Relaxed structures from a DFT study of Gd in place of Hf paired with a vacancy of O at the 180° domain wall on (010) in polar orthorhombic (Pca21) HfO2

They can include metastable forms and reference structures, such as a clean host or a free molecule. Learned potentials proposed many of the starting structures, and made any amorphous part.

The defect with the wall at one place (GdHf71O143, charge +1), relaxed in r2SCAN+rVV10:
215
Lattice="5.0433 5.2312 0 -5.0433 5.2312 0 -0.0006 0.0002 45.3435" pbc="T T T"
O -1.236 1.537 0.006
O 1.267 3.762 -0.002
O -1.254 4.068 0.003
O 3.789 4.068 0.003
O -3.759 6.294 0.009
O 1.285 6.294 0.009
O -1.236 6.768 0.006
O 1.267 8.994 -0.002
Hf 0.092 2.521 1.226
Hf -2.427 5.315 1.226
Hf 2.616 5.315 1.226
Hf 0.092 7.752 1.226
O 1.816 1.885 2.238
O -0.707 5.955 2.239
O 4.337 5.955 2.239
O 1.816 7.116 2.238
O -0.789 3.374 2.828
O -3.312 4.466 2.828
O 1.732 4.466 2.828
O -0.789 8.606 2.828
Hf -2.518 2.765 3.885
Hf 2.525 2.765 3.885
Hf 0.004 5.076 3.886
Hf 0.004 10.307 3.886
O -1.245 1.41 4.868
O -3.767 6.433 4.868
O 1.277 6.433 4.867
O -1.245 6.641 4.868
O 1.278 3.825 5.244
O -1.244 4.019 5.244
O 3.799 4.019 5.244
O 1.278 9.056 5.244
Hf 0.013 2.452 6.223
Hf -2.508 5.393 6.222
Hf 2.535 5.393 6.222
Hf 0.013 7.683 6.223
O 1.827 1.917 7.214
O -0.695 5.93 7.214
O 4.348 5.93 7.214
O 1.827 7.149 7.214
O -0.692 3.311 7.918
O -3.214 4.537 7.918
O 1.829 4.537 7.918
O -0.692 8.542 7.918
Hf -2.51 2.781 8.894
Hf 2.533 2.781 8.894
Hf 0.012 5.068 8.895
Hf 0.012 10.3 8.894
O -1.256 1.406 9.889
O -3.778 6.445 9.889
O 1.266 6.445 9.889
O -1.256 6.637 9.889
O 1.276 3.818 10.263
O -1.246 4.034 10.263
O 3.797 4.034 10.263
O 1.276 9.049 10.263
Hf -0.008 2.468 11.232
Hf -2.529 5.386 11.231
Hf 2.514 5.386 11.231
Hf -0.008 7.699 11.232
O 1.703 1.846 12.312
O -0.82 6.009 12.312
O 4.223 6.009 12.312
O 1.702 7.077 12.312
O -0.719 3.35 12.889
O -3.242 4.505 12.887
O 1.801 4.504 12.887
O -0.719 8.581 12.889
Hf -2.441 2.713 13.889
Hf 2.602 2.713 13.889
Hf -4.959 5.147 13.887
Hf 0.084 5.148 13.887
O -1.296 1.473 15.145
O 1.278 3.694 15.123
O -1.244 4.173 15.119
O 3.798 4.174 15.119
O -3.817 6.394 15.138
O 1.226 6.394 15.139
O -1.296 6.704 15.146
O 1.279 8.925 15.123
Hf -0.079 2.72 16.309
Hf -2.598 5.153 16.31
Hf 2.445 5.152 16.31
Hf -0.078 7.951 16.311
O -4.336 4.527 17.349
O -1.81 3.352 17.352
O 0.71 4.525 17.352
O -1.812 8.582 17.351
O 0.749 1.886 17.963
O -1.776 5.987 17.967
O 3.269 5.99 17.964
O 0.747 7.119 17.965
Hf -0.024 0.173 18.973
Hf -0.026 5.397 18.976
Hf -2.549 7.71 18.973
Hf 2.498 7.711 18.975
O 1.229 3.836 19.984
O -1.289 4.037 19.989
O 3.751 4.038 19.98
O 1.233 9.08 19.978
O -1.313 1.419 20.366
O -3.838 6.467 20.377
O 1.207 6.467 20.366
O -1.317 6.651 20.37
Hf -0.043 2.794 21.322
Hf -2.567 5.088 21.313
Hf 2.476 5.084 21.304
Hf -0.05 8.043 21.293
O -1.88 3.324 22.316
O 3.169 3.325 22.331
O 0.631 4.564 22.305
O 0.627 9.802 22.31
O 3.153 5.915 23.033
O 0.629 7.185 23.029
O 0.629 1.955 23.091
O -1.906 5.939 23.054
Hf -0.049 0.184 24.007
Hf -0.043 5.463 23.965
Hf -2.564 7.708 24.004
Hf 2.442 7.681 23.96
O 1.215 3.925 24.931
O -1.298 4.027 24.944
O 1.239 9.119 24.92
O 3.74 4.022 25.025
O -1.344 1.418 25.346
O 1.192 6.474 25.417
O -1.323 6.652 25.389
O 1.179 1.333 25.524
Hf -0.134 2.903 26.147
Hf -0.022 8.036 26.347
Hf -2.558 5.095 26.36
Hf 2.484 5.068 26.36
O -4.305 4.534 27.224
O -1.781 3.372 27.372
O 0.711 4.352 27.4
O -1.779 8.615 27.457
O 3.17 6.048 27.972
O -1.98 5.991 28.093
O 0.609 7.139 28.08
Gd 5.005 5.267 29.089
Hf -0.013 5.36 29.079
Hf 2.492 7.668 29.084
Hf -2.367 7.728 29.221
O 1.225 3.794 29.974
O -1.288 4.024 30.038
O 3.738 3.941 30.198
O 1.283 8.943 30.164
O 1.256 6.367 30.403
O -3.728 6.543 30.364
O -1.318 1.438 30.472
O -1.203 6.585 30.479
Hf -0.01 2.769 31.432
Hf -2.534 5.047 31.456
Hf 2.498 5.072 31.503
Hf 0.019 7.967 31.519
O -1.813 3.32 32.432
O 0.693 4.527 32.397
O -4.355 4.55 32.409
O -1.816 8.525 32.464
O 0.719 1.9 33.105
O -1.791 5.92 33.119
O 3.244 5.924 33.14
O 0.764 7.11 33.14
Hf 0.018 0.156 34.148
Hf -2.511 7.659 34.149
Hf 0.015 5.374 34.15
Hf 2.559 7.675 34.157
O 1.262 3.824 35.075
O -1.254 3.999 35.092
O 3.789 3.999 35.089
O 1.267 9.054 35.073
O -1.232 1.38 35.488
O -3.763 6.441 35.484
O 1.286 6.443 35.489
O -1.234 6.602 35.48
Hf 0.017 2.773 36.481
Hf -2.51 5.048 36.479
Hf 2.537 5.048 36.475
Hf 0.014 8.002 36.471
O -1.817 3.288 37.432
O -4.338 4.528 37.431
O 0.707 4.529 37.432
O -1.819 8.516 37.43
O 0.714 1.905 38.149
O -1.809 5.912 38.148
O 3.236 5.912 38.147
O 0.711 7.139 38.149
Hf 0.013 0.149 39.15
Hf 0.013 5.382 39.15
Hf -2.508 7.67 39.151
Hf 2.533 7.669 39.15
O 1.265 3.816 40.108
O -1.257 4.005 40.108
O 3.786 4.005 40.108
O 1.265 9.047 40.109
O -1.243 1.395 40.489
O -3.765 6.425 40.489
O 1.278 6.426 40.49
O -1.243 6.626 40.49
Hf 0.022 2.756 41.485
Hf -2.499 5.066 41.486
Hf 2.545 5.066 41.486
Hf 0.023 7.988 41.486
O -1.718 3.355 42.519
O -4.24 4.468 42.519
O 0.803 4.468 42.519
O -1.717 8.586 42.519
O 0.741 1.88 43.12
O -1.782 5.943 43.121
O 3.261 5.943 43.121
O 0.741 7.111 43.12
Hf -0.054 0.079 44.148
Hf -0.054 5.311 44.148
Hf -2.578 7.748 44.148
Hf 2.465 7.748 44.148

The defect with the wall at one place (GdHf71O143, charge +1), relaxed in r2SCAN+rVV10:
215
Lattice="5.0433 5.2312 0 -5.0433 5.2312 0 -0.0006 0.0002 45.3435" pbc="T T T"
O 1.212 3.744 0.014
O -1.311 4.062 0
O 3.732 4.062 0
O 1.212 8.977 0.013
Hf -0.019 2.502 1.166
Hf -2.543 5.296 1.166
Hf 2.499 5.297 1.168
Hf -0.015 7.734 1.169
O 1.699 1.856 2.221
O -0.816 5.93 2.219
O 4.23 5.927 2.214
O 1.711 7.096 2.212
O -0.852 3.33 2.82
O -3.371 4.459 2.826
O 1.669 4.457 2.824
O -0.85 8.565 2.823
Hf -2.598 2.74 3.833
Hf 2.443 2.738 3.828
Hf -0.08 5.048 3.831
Hf -0.07 10.288 3.828
O 1.18 6.409 4.838
O 3.706 6.61 4.848
O -3.851 6.406 4.87
O -1.347 6.614 4.853
O 1.216 3.786 5.236
O -1.313 3.997 5.223
O 3.736 3.991 5.217
O 1.215 9.029 5.238
Hf -0.065 2.413 6.183
Hf -2.586 5.36 6.182
Hf 2.464 5.353 6.157
Hf -0.077 7.663 6.156
O -0.769 5.917 7.185
O 4.275 5.883 7.187
O 1.724 7.1 7.167
O 1.713 1.855 7.281
O -0.776 3.291 7.865
O -3.266 4.536 7.933
O 1.783 4.502 7.895
O -0.737 8.525 7.908
Hf -2.618 2.717 8.801
Hf -0.013 5.04 8.804
Hf 2.5 2.761 8.892
Hf -0.044 10.268 8.874
O 3.713 6.596 9.744
O -1.309 6.573 9.846
O 1.213 6.386 9.868
O -1.303 3.938 10.164
O 3.743 3.995 10.24
O -3.813 6.441 10.178
O 1.227 8.986 10.236
O 1.214 3.758 10.274
Hf -0.211 2.457 11.116
Hf -2.471 5.21 11.145
Hf 2.466 5.358 11.242
Hf -0.051 7.635 11.239
O 4.24 5.984 12.083
O -0.79 5.888 12.205
O 1.749 7.117 12.256
O -0.688 3.274 12.902
O 1.771 4.372 12.905
O -3.128 4.593 12.887
O -0.879 8.448 12.866
Gd -0.036 10.362 13.937
Hf -2.53 2.807 13.965
Hf -0.008 5.087 13.95
Hf 2.591 2.898 14.193
O 1.284 6.47 14.893
O -3.697 6.617 14.888
O -1.197 6.641 14.93
O -1.303 1.517 15.019
O -1.253 4.07 15.263
O 1.233 3.965 15.382
O 1.31 9.068 15.357
O 3.729 3.952 15.458
Hf 0.01 2.507 16.334
Hf -2.505 5.432 16.314
Hf 2.517 5.477 16.364
Hf 0.04 7.689 16.352
O -0.644 0.706 17.266
O 1.856 1.969 17.269
O -0.675 5.928 17.281
O 1.834 7.181 17.317
O -0.706 3.346 18
O -3.199 4.575 18.004
O 1.844 4.573 18.031
O -0.66 8.548 18.036
Hf -2.527 2.828 19.033
Hf 2.527 2.812 19.011
Hf 0 5.093 19.021
Hf 0.002 10.322 19.007
O -1.255 1.42 19.94
O -3.775 6.487 19.944
O 1.264 6.489 19.956
O -1.255 6.645 19.951
O 1.25 3.869 20.358
O -1.269 4.032 20.359
O 3.773 4.031 20.36
O 1.252 9.111 20.363
Hf -0.004 2.471 21.337
Hf -2.528 5.433 21.342
Hf 2.517 5.427 21.338
Hf -0.006 7.706 21.34
O 1.824 1.955 22.299
O -0.697 5.948 22.3
O 4.348 5.944 22.296
O 1.826 7.188 22.298
O -0.704 3.333 23.017
O -3.225 4.567 23.02
O 1.818 4.566 23.018
O -0.705 8.564 23.02
Hf -2.532 2.806 24.013
Hf 2.511 2.807 24.015
Hf -0.011 5.091 24.013
Hf -0.011 10.323 24.013
O -1.269 1.425 24.975
O -3.791 6.47 24.976
O 1.253 6.47 24.975
O -1.27 6.656 24.976
O 1.242 3.846 25.357
O -1.279 4.048 25.357
O 3.764 4.049 25.358
O 1.242 9.077 25.358
Hf -0.03 2.485 26.346
Hf -2.552 5.406 26.349
Hf 2.491 5.406 26.349
Hf -0.03 7.717 26.346
O 1.705 1.883 27.386
O -0.815 6.007 27.386
O 4.228 6.007 27.386
O 1.705 7.115 27.386
O -0.753 3.36 27.986
O -3.273 4.531 27.989
O 1.77 4.531 27.988
O -0.753 8.591 27.986
Hf -2.48 2.724 29.008
Hf 2.563 2.724 29.008
Hf 0.037 5.157 29.01
Hf 0.037 10.388 29.01
O -1.295 1.472 30.207
O 1.218 3.698 30.213
O -1.301 4.173 30.219
O 3.742 4.173 30.219
O -3.818 6.399 30.219
O 1.225 6.399 30.219
O -1.295 6.703 30.207
O 1.218 8.929 30.213
Hf -0.116 2.713 31.427
Hf -2.643 5.147 31.429
Hf 2.401 5.147 31.429
Hf -0.116 7.944 31.427
O -1.846 3.342 32.444
O 3.197 3.342 32.444
O 0.677 4.509 32.447
O 0.677 9.74 32.447
O 0.746 1.859 33.041
O -1.774 5.992 33.041
O 3.269 5.992 33.041
O 0.746 7.09 33.041
Hf -0.046 0.153 34.09
Hf -0.046 5.385 34.09
Hf -2.567 7.697 34.087
Hf 2.476 7.697 34.087
O 1.202 3.82 35.076
O -1.319 4.027 35.076
O 3.724 4.027 35.076
O 1.202 9.051 35.076
O -1.326 1.404 35.453
O -3.847 6.443 35.453
O 1.196 6.443 35.453
O -1.326 6.635 35.453
Hf -0.063 2.778 36.425
Hf -2.585 5.066 36.424
Hf 2.459 5.066 36.424
Hf -0.063 8.009 36.425
O -1.88 3.311 37.422
O 3.163 3.311 37.421
O 0.642 4.531 37.422
O 0.642 9.762 37.422
O 0.629 1.918 38.126
O -1.892 5.922 38.126
O 3.152 5.922 38.126
O 0.629 7.149 38.126
Hf -0.076 0.159 39.096
Hf -0.076 5.39 39.096
Hf -2.597 7.679 39.095
Hf 2.446 7.679 39.095
O 1.19 3.821 40.097
O -1.331 4.014 40.097
O 3.712 4.014 40.096
O 1.19 9.052 40.097
O -1.347 1.41 40.47
O -3.868 6.425 40.471
O 1.175 6.425 40.471
O -1.347 6.641 40.471
Hf -0.065 2.76 41.434
Hf -2.587 5.071 41.431
Hf 2.456 5.071 41.431
Hf -0.065 7.992 41.434
O -1.774 3.385 42.522
O 0.749 4.446 42.521
O -1.774 8.616 42.522
O 0.749 9.677 42.521
O 0.634 1.875 43.095
O -1.886 5.957 43.092
O 3.157 5.957 43.09
O 0.633 7.106 43.095
Hf 2.353 2.514 44.089
Hf -0.176 5.307 44.084
Hf 4.868 5.307 44.085
Hf 2.352 7.744 44.088
O -1.377 1.529 45.329
O -3.895 6.279 45.324
O 1.146 6.278 45.324
O -1.377 6.76 45.332

The defect with the wall at one place (GdHf71O143, charge +1), relaxed in r2SCAN+rVV10:
215
Lattice="5.0433 5.2312 0 -5.0433 5.2312 0 -0.0006 0.0002 45.3435" pbc="T T T"
O -1.257 4.073 0.004
O 3.786 4.073 0.004
O -3.789 6.299 -0.001
O 1.254 6.299 -0.001
Hf 0.069 2.527 1.202
Hf -2.449 5.32 1.203
Hf 2.594 5.32 1.203
Hf 0.069 7.758 1.202
O 1.796 1.895 2.225
O -0.727 5.96 2.227
O 4.316 5.96 2.227
O 1.796 7.126 2.225
O -0.795 3.374 2.824
O -3.318 4.481 2.824
O 1.726 4.481 2.824
O -0.795 8.605 2.824
Hf -2.532 2.772 3.863
Hf 2.511 2.772 3.863
Hf -0.01 5.082 3.864
Hf -0.01 10.314 3.864
O -1.265 1.415 4.857
O -3.787 6.442 4.857
O 1.256 6.442 4.857
O -1.265 6.646 4.857
O 1.267 3.832 5.235
O -1.255 4.026 5.235
O 3.789 4.025 5.235
O 1.267 9.063 5.235
Hf -0.002 2.459 6.2
Hf -2.524 5.4 6.199
Hf 2.52 5.399 6.199
Hf -0.002 7.691 6.2
O 1.81 1.922 7.204
O -0.713 5.939 7.205
O 4.331 5.938 7.204
O 1.81 7.153 7.204
O -0.701 3.315 7.908
O -3.223 4.546 7.907
O 1.821 4.546 7.908
O -0.7 8.546 7.908
Hf -2.521 2.789 8.87
Hf 2.523 2.788 8.871
Hf 0.002 5.075 8.871
Hf 0.001 10.306 8.871
O -1.272 1.413 9.879
O -3.793 6.452 9.88
O 1.25 6.452 9.879
O -1.271 6.645 9.882
O 1.27 3.821 10.253
O -1.252 4.044 10.251
O 3.792 4.044 10.253
O 1.27 9.053 10.252
Hf -0.021 2.474 11.208
Hf -2.54 5.391 11.209
Hf 2.503 5.393 11.209
Hf -0.018 7.706 11.211
O 1.673 1.839 12.312
O -0.846 6.029 12.313
O 4.198 6.025 12.308
O 1.682 7.076 12.305
O -0.729 3.362 12.87
O -3.249 4.509 12.873
O 1.794 4.506 12.872
O -0.725 8.594 12.875
Hf -2.441 2.718 13.864
Hf 2.601 2.718 13.859
Hf 0.08 5.148 13.863
Hf -4.959 5.159 13.862
O -1.316 1.484 15.139
O 1.281 3.688 15.108
O -1.239 4.176 15.109
O 3.8 4.181 15.104
O 1.203 6.399 15.128
O -1.324 6.714 15.146
O 1.282 8.931 15.107
O -3.843 6.395 15.151
Hf -0.079 2.719 16.302
Hf -2.603 5.154 16.291
Hf 2.436 5.158 16.279
Hf -0.093 7.97 16.274
O -1.825 3.352 17.331
O -4.362 4.549 17.326
O 0.684 4.54 17.316
O 3.223 3.354 17.351
O 3.254 5.972 17.939
O 0.724 7.128 17.938
O 0.721 1.908 18.013
O -1.813 5.989 17.97
Hf -0.023 5.443 18.933
Hf 2.461 7.702 18.927
Hf -0.031 0.17 18.976
Hf -2.544 7.727 18.975
O 1.223 3.902 19.925
O -1.286 4.047 19.943
O 1.246 9.098 19.914
O 3.75 4.045 20.02
O -1.342 1.436 20.302
O 1.195 6.459 20.38
O -1.32 6.667 20.355
O 1.176 1.315 20.495
Hf -0.132 2.895 21.137
Hf -2.551 5.101 21.343
Hf 2.489 5.075 21.344
Hf -0.013 8.031 21.329
O -4.279 4.517 22.222
O -1.762 3.382 22.366
O 0.735 4.34 22.393
O -1.757 8.623 22.451
O 3.206 6.065 22.936
O 0.636 7.12 23.049
O -1.962 5.999 23.07
Gd 5.008 5.259 24.07
Hf -0.01 5.355 24.058
Hf 2.499 7.667 24.063
Hf -2.366 7.73 24.203
O 1.225 3.79 24.965
O -1.287 4.024 25.025
O 1.286 8.935 25.149
O 3.738 3.94 25.186
O -3.727 6.538 25.345
O 1.258 6.361 25.382
O -1.318 1.435 25.455
O -1.202 6.586 25.46
Hf -0.01 2.765 26.416
Hf -2.533 5.045 26.438
Hf 2.498 5.07 26.487
Hf 0.02 7.964 26.503
O -1.811 3.318 27.419
O -4.353 4.547 27.394
O 0.695 4.523 27.384
O -1.813 8.523 27.45
O 0.721 1.896 28.089
O -1.79 5.918 28.103
O 3.246 5.922 28.125
O 0.766 7.106 28.124
Hf 0.02 0.153 29.131
Hf 0.017 5.372 29.134
Hf -2.51 7.656 29.133
Hf 2.561 7.672 29.14
O 1.263 3.822 30.059
O -1.252 3.995 30.076
O 3.791 3.996 30.074
O 1.268 9.053 30.057
O -1.232 1.375 30.475
O -3.763 6.44 30.471
O 1.286 6.442 30.476
O -1.234 6.598 30.466
Hf 0.016 2.772 31.463
Hf -2.511 5.044 31.462
Hf 2.536 5.044 31.457
Hf 0.014 8.001 31.454
O -1.825 3.28 32.411
O -4.346 4.531 32.409
O 0.699 4.532 32.411
O -1.827 8.508 32.409
O 0.71 1.907 33.139
O -1.813 5.905 33.138
O 3.231 5.905 33.137
O 0.706 7.141 33.139
Hf 0.018 0.153 34.135
Hf 0.019 5.386 34.135
Hf -2.503 7.662 34.136
Hf 2.538 7.661 34.135
O 1.271 3.827 35.074
O -1.251 3.989 35.073
O 3.792 3.989 35.074
O 1.271 9.058 35.074
O -1.24 1.371 35.484
O -3.762 6.445 35.485
O 1.281 6.445 35.485
O -1.24 6.602 35.485
Hf 0.014 2.772 36.456
Hf -2.507 5.046 36.457
Hf 2.536 5.046 36.457
Hf 0.014 8.003 36.456
O -1.819 3.289 37.424
O -4.341 4.53 37.424
O 0.702 4.53 37.424
O -1.819 8.52 37.424
O 0.7 1.912 38.144
O -1.822 5.909 38.144
O 3.221 5.909 38.144
O 0.7 7.143 38.144
Hf 0.003 0.153 39.131
Hf 0.003 5.384 39.131
Hf -2.519 7.67 39.131
Hf 2.524 7.67 39.131
O 1.259 3.818 40.102
O -1.263 4.006 40.102
O 3.78 4.006 40.102
O 1.259 9.05 40.102
O -1.258 1.398 40.483
O -3.78 6.427 40.483
O 1.263 6.427 40.483
O -1.258 6.629 40.483
Hf 0.012 2.759 41.464
Hf -2.51 5.067 41.466
Hf 2.534 5.067 41.466
Hf 0.012 7.99 41.464
O -1.721 3.363 42.515
O -4.244 4.464 42.515
O 0.799 4.464 42.515
O -1.721 8.595 42.515
O 0.72 1.881 43.11
O -1.803 5.946 43.112
O 3.24 5.946 43.112
O 0.72 7.112 43.11
Hf -0.076 0.083 44.126
Hf -0.076 5.314 44.126
Hf -2.601 7.751 44.124
Hf 2.442 7.751 44.124
O -1.266 1.542 45.338
O 1.263 3.768 45.338
O -1.266 6.773 45.338
O 1.263 8.999 45.338

The defect with the wall at one place (GdHf71O143, charge +1), relaxed in r2SCAN+rVV10:
215
Lattice="5.0433 5.2312 0 -5.0433 5.2312 0 -0.0006 0.0002 45.3435" pbc="T T T"
O -1.292 1.562 -0.001
O 1.246 3.788 0.008
O -1.292 6.793 -0.001
O 1.246 9.019 0.008
Hf 0.055 2.535 1.199
Hf -2.474 5.331 1.196
Hf 2.57 5.331 1.196
Hf 0.055 7.766 1.199
O 1.78 1.895 2.224
O -0.739 5.955 2.22
O 4.305 5.955 2.22
O 1.78 7.127 2.224
O -0.803 3.37 2.825
O -3.322 4.481 2.825
O 1.721 4.481 2.825
O -0.803 8.601 2.825
Hf -2.54 2.771 3.861
Hf 2.503 2.77 3.861
Hf -0.019 5.08 3.857
Hf -0.019 10.312 3.857
O -1.271 1.408 4.851
O -3.792 6.438 4.851
O 1.252 6.438 4.852
O -1.27 6.639 4.851
O 1.263 3.829 5.234
O -1.258 4.016 5.234
O 3.785 4.016 5.233
O 1.263 9.06 5.234
Hf -0.002 2.449 6.192
Hf -2.524 5.394 6.193
Hf 2.519 5.394 6.193
Hf -0.002 7.679 6.191
O 1.824 1.92 7.19
O -0.697 5.92 7.191
O 4.347 5.919 7.189
O 1.824 7.15 7.191
O -0.689 3.297 7.91
O -3.21 4.539 7.909
O 1.834 4.539 7.91
O -0.689 8.529 7.91
Hf -2.519 2.779 8.867
Hf 2.525 2.78 8.866
Hf 0.003 5.055 8.866
Hf 0.002 10.285 8.864
O -1.266 1.378 9.847
O -3.785 6.452 9.848
O 1.257 6.45 9.851
O -1.265 6.612 9.853
O 1.275 3.83 10.259
O -1.248 4 10.257
O 3.797 3.996 10.26
O 1.274 9.065 10.258
Hf 0.003 2.433 11.183
Hf -2.52 5.392 11.185
Hf 2.527 5.388 11.192
Hf 0.006 7.671 11.189
O 1.82 1.903 12.212
O -0.699 5.924 12.207
O 4.36 5.909 12.193
O 1.836 7.141 12.194
O -0.672 3.291 12.905
O -3.188 4.541 12.917
O 1.858 4.528 12.921
O -0.656 8.518 12.927
Hf -2.494 2.783 13.854
Hf 2.557 2.76 13.87
Hf 0.022 5.038 13.853
Hf 0.035 10.292 13.868
O -1.247 1.388 14.835
O 1.266 6.437 14.848
O -3.747 6.423 14.927
O -1.244 6.608 14.905
O -1.225 4.024 15.246
O 3.824 4.002 15.25
O 1.299 3.784 15.255
O 1.309 9.047 15.267
Hf -0.001 2.427 16.204
Hf 2.53 5.375 16.168
Hf 0.044 7.666 16.166
Hf -2.492 5.355 16.251
O 4.273 5.923 17.189
O 1.795 7.104 17.217
O 1.649 1.782 17.431
O -0.786 6.049 17.365
O -0.742 3.385 17.809
O 1.816 4.477 17.849
O -3.189 4.507 17.95
O -0.655 8.605 17.862
Hf -2.338 8.008 18.82
Hf 0.035 10.301 18.825
Hf -2.43 2.672 18.875
Hf 0.09 5.013 18.873
O -0.869 1.507 19.75
O 1.421 6.315 19.932
O 1.243 3.502 20.124
O 3.738 4.167 20.137
O 1.236 8.947 20.144
O -1.241 4.032 20.193
O -1.459 6.636 20.173
Hf 0.006 7.769 21.305
Hf -0.123 2.534 21.386
Hf 2.339 4.946 21.505
Hf -2.465 4.949 21.564
O -4.138 6.089 21.726
O 0.654 6.096 22.315
O 3.38 6.401 22.567
O -1.235 8.79 22.578
O 1.382 8.793 22.633
O 1.334 3.566 22.659
O -1.157 3.712 22.728
O -1.867 6.151 23.064
Gd 0.01 10.411 23.822
Hf -0.135 5.253 24.039
Hf -2.477 2.579 24.091
Hf -2.495 7.85 24.121
O 1.364 6.322 24.972
O 1.104 3.783 25.135
O 3.621 4.052 25.129
O -1.418 4.068 25.153
O -3.707 6.497 25.238
O 1.199 8.911 25.217
O -1.253 1.446 25.373
O -1.133 6.628 25.407
Hf 2.406 5.165 26.418
Hf -0.101 2.776 26.474
Hf -2.639 5.141 26.46
Hf -0.149 8.075 26.526
O -4.412 4.621 27.431
O 0.642 4.614 27.402
O -1.843 3.403 27.474
O 3.149 3.412 27.453
O 0.749 7.15 28.036
O 0.717 1.943 28.093
O -1.824 6.034 28.085
O 3.227 6.021 28.07
Hf -0.058 0.223 29.142
Hf -0.054 5.433 29.114
Hf -2.573 7.735 29.148
Hf 2.487 7.733 29.13
O 1.19 3.881 30.07
O -1.322 4.073 30.087
O 3.716 4.072 30.08
O 1.193 9.109 30.061
O 1.212 1.276 30.478
O -1.308 1.446 30.472
O 1.207 6.499 30.451
O -1.306 6.677 30.468
Hf -0.056 2.838 31.467
Hf -2.577 5.11 31.461
Hf 2.459 5.114 31.46
Hf -0.054 8.064 31.458
O -1.891 3.347 32.418
O 3.152 3.347 32.413
O -4.409 4.593 32.413
O 0.635 4.594 32.418
O 0.647 1.971 33.143
O -1.871 5.969 33.138
O 3.173 5.968 33.137
O 0.652 7.199 33.134
Hf -0.04 0.213 34.135
Hf -0.041 5.446 34.138
Hf -2.562 7.722 34.134
Hf 2.482 7.72 34.136
O 1.215 3.885 35.076
O -1.306 4.047 35.076
O 3.737 4.047 35.075
O 1.215 9.115 35.075
O -1.297 1.429 35.486
O -3.817 6.5 35.486
O 1.225 6.502 35.486
O -1.297 6.662 35.485
Hf -0.038 2.826 36.457
Hf -2.561 5.101 36.456
Hf 2.483 5.101 36.456
Hf -0.039 8.058 36.458
O -1.869 3.342 37.424
O 3.174 3.343 37.425
O -4.39 4.582 37.425
O 0.654 4.581 37.425
O 0.653 1.963 38.145
O -1.867 5.959 38.144
O 3.176 5.958 38.145
O 0.653 7.194 38.145
Hf -0.041 0.202 39.131
Hf -0.04 5.433 39.131
Hf -2.562 7.717 39.13
Hf 2.482 7.717 39.129
O 1.22 3.865 40.102
O -1.301 4.051 40.101
O 3.742 4.05 40.101
O 1.22 9.096 40.101
O -1.298 1.444 40.483
O -3.819 6.471 40.483
O 1.224 6.471 40.483
O -1.299 6.675 40.482
Hf -0.023 2.8 41.465
Hf -2.546 5.11 41.461
Hf 2.497 5.11 41.461
Hf -0.023 8.031 41.465
O -1.755 3.406 42.514
O -4.275 4.504 42.514
O 0.769 4.504 42.514
O -1.755 8.637 42.514
O 0.689 1.924 43.112
O -1.83 5.987 43.107
O 3.213 5.987 43.107
O 0.689 7.155 43.112
Hf -0.108 0.115 44.121
Hf 2.421 2.549 44.124
Hf -0.108 5.346 44.121
Hf 2.421 7.78 44.124
O -1.279 4.092 45.333
O 3.764 4.092 45.333
O -3.811 6.318 45.333
O 1.232 6.318 45.334
